Relaxed point defects in Pr3TmO6 (R-3)

Each is one defect in a periodic cell, named by the atoms that it adds and removes. Nearby atoms may have rearranged, and its site needn't be the most stable one. Unless it was free, the lattice is the bulk crystal's, which may come from another functional.

Tm in place of one O atom (O35Pr18Tm7, charge -2, atomic moments summing to 1.3 μB), loosely relaxed in r2SCAN:
60
Lattice="5.0076 -8.6735 0 -5.0076 -8.6735 0 0 0 -11.6079" pbc="T T T"
Tm -0.005 -0.038 -11.509
O -1.177 -12.873 -10.774
O 1.967 -11.751 -10.796
O -0.691 -9.688 -10.803
Pr 0.978 -8.06 -10.331
Pr -2.42 -5.409 -10.254
O -3.863 -7.288 -10.215
Pr 1.565 -3.746 -10.111
O 0.677 -1.58 -10.067
O 3.378 -8.418 -9.877
Tm 0.073 -11.409 -9.628
Pr -0.789 -14.829 -9.524
O -0.984 -7.114 -9.352
O -0.61 -4.221 -9.263
Pr 3.495 -10.733 -9.174
Pr -2.495 -8.932 -9.128
O 1.822 -6.098 -9.148
O 0.828 -13.295 -8.632
O -1.885 -11.209 -8.604
O 1.315 -9.803 -8.508
Tm -0.002 -5.801 -7.851
Tm 2.706 -8.072 -7.52
O 3.781 -9.947 -6.975
O -2.956 -8.919 -6.835
O 0.783 -7.457 -6.632
O -1.744 -5.616 -6.566
O 1.003 -4.332 -6.6
Pr 0.932 -13.965 -6.34
Pr -2.43 -11.221 -6.334
Pr 1.479 -9.809 -5.602
Tm -4.859 -8.811 -5.499
O -1.136 -12.991 -5.299
Pr -1.366 -7.695 -5.268
O 3.129 -7.999 -5.188
Pr -0.941 -3.631 -5.235
O 1.672 -12.159 -5.085
O -0.829 -10.042 -5.055
Pr 2.124 -5.896 -5.141
O -3.718 -7.054 -4.752
O 0.875 -2.068 -4.753
Tm -0.125 -11.748 -3.818
O -1.355 -7.41 -2.924
O 2.049 -6.025 -2.863
O -0.766 -3.91 -2.937
O 1.087 -10.239 -2.693
Pr 2.705 -8.367 -2.609
O -1.773 -11.374 -2.393
Pr -3.594 -6.794 -2.409
Pr 0.868 -2.228 -2.402
O 0.552 -13.231 -2.345
Tm -0.024 -5.818 -2.024
Pr 2.443 -11.9 -1.526
Pr -0.918 -9.282 -1.538
Pr -1.599 -13.534 -1.364
O 3.88 -10.044 -1.184
O -3.291 -8.948 -1.224
O -0.705 -15.737 -1.143
O 0.81 -7.674 -0.958
O -1.989 -5.521 -0.892
O 1.129 -4.227 -0.748

Tm in place of one O atom (O35Pr18Tm7, charge -4, atomic moments summing to 0.5 μB), relaxed in r2SCAN:
60
Lattice="5.0076 -8.6735 0 -5.0076 -8.6735 0 0 0 -11.6079" pbc="T T T"
Tm -0.021 -0.05 -11.486
O -1.194 -12.855 -10.77
O 1.958 -11.755 -10.833
O -0.686 -9.681 -10.789
Pr 0.989 -8.043 -10.337
Pr -2.425 -5.407 -10.299
O -3.87 -7.289 -10.199
Pr 1.551 -3.741 -10.102
O 0.664 -1.581 -10.023
O 3.381 -8.415 -9.857
Tm 0.095 -11.408 -9.627
Pr -0.804 -14.825 -9.531
O -0.986 -7.11 -9.37
O -0.625 -4.239 -9.286
O 1.806 -6.079 -9.187
Pr 3.467 -10.758 -9.131
Pr -2.489 -8.929 -9.139
O 0.814 -13.337 -8.715
O -1.869 -11.199 -8.621
O 1.315 -9.727 -8.545
Tm -0.003 -5.802 -7.861
Tm 2.707 -8.092 -7.502
O 3.835 -9.913 -6.987
O -2.89 -8.91 -6.847
O 1.048 -4.328 -6.668
O 0.767 -7.462 -6.631
O -1.726 -5.624 -6.585
Pr 0.992 -13.813 -6.37
Pr -2.385 -11.205 -6.349
Pr 1.531 -9.957 -5.619
Tm -4.859 -8.766 -5.437
O -1.117 -12.958 -5.292
Pr -1.38 -7.691 -5.292
Pr -0.922 -3.579 -5.265
O 3.085 -8.002 -5.249
Pr 2.162 -5.88 -5.182
O -0.782 -10.04 -5.035
O -3.693 -6.981 -4.821
O 0.935 -2.091 -4.823
O 1.712 -12.276 -4.729
Tm -0.163 -11.759 -3.745
O -1.368 -7.426 -2.951
O -0.689 -3.907 -2.955
O 2.043 -6.067 -2.906
O 1.041 -10.228 -2.643
Pr 2.749 -8.413 -2.641
Pr -3.651 -6.832 -2.466
Pr 0.814 -2.105 -2.486
O -1.818 -11.366 -2.35
O 0.477 -13.264 -2.269
Tm -0.027 -5.819 -2.024
Pr 2.458 -11.925 -1.63
Pr -0.937 -9.271 -1.513
Pr -1.663 -13.564 -1.344
O -0.761 -15.754 -1.094
O 3.863 -10.065 -1.137
O -3.277 -8.923 -1.14
O 0.76 -7.653 -0.948
O -1.974 -5.514 -0.914
O 1.099 -4.34 -0.677
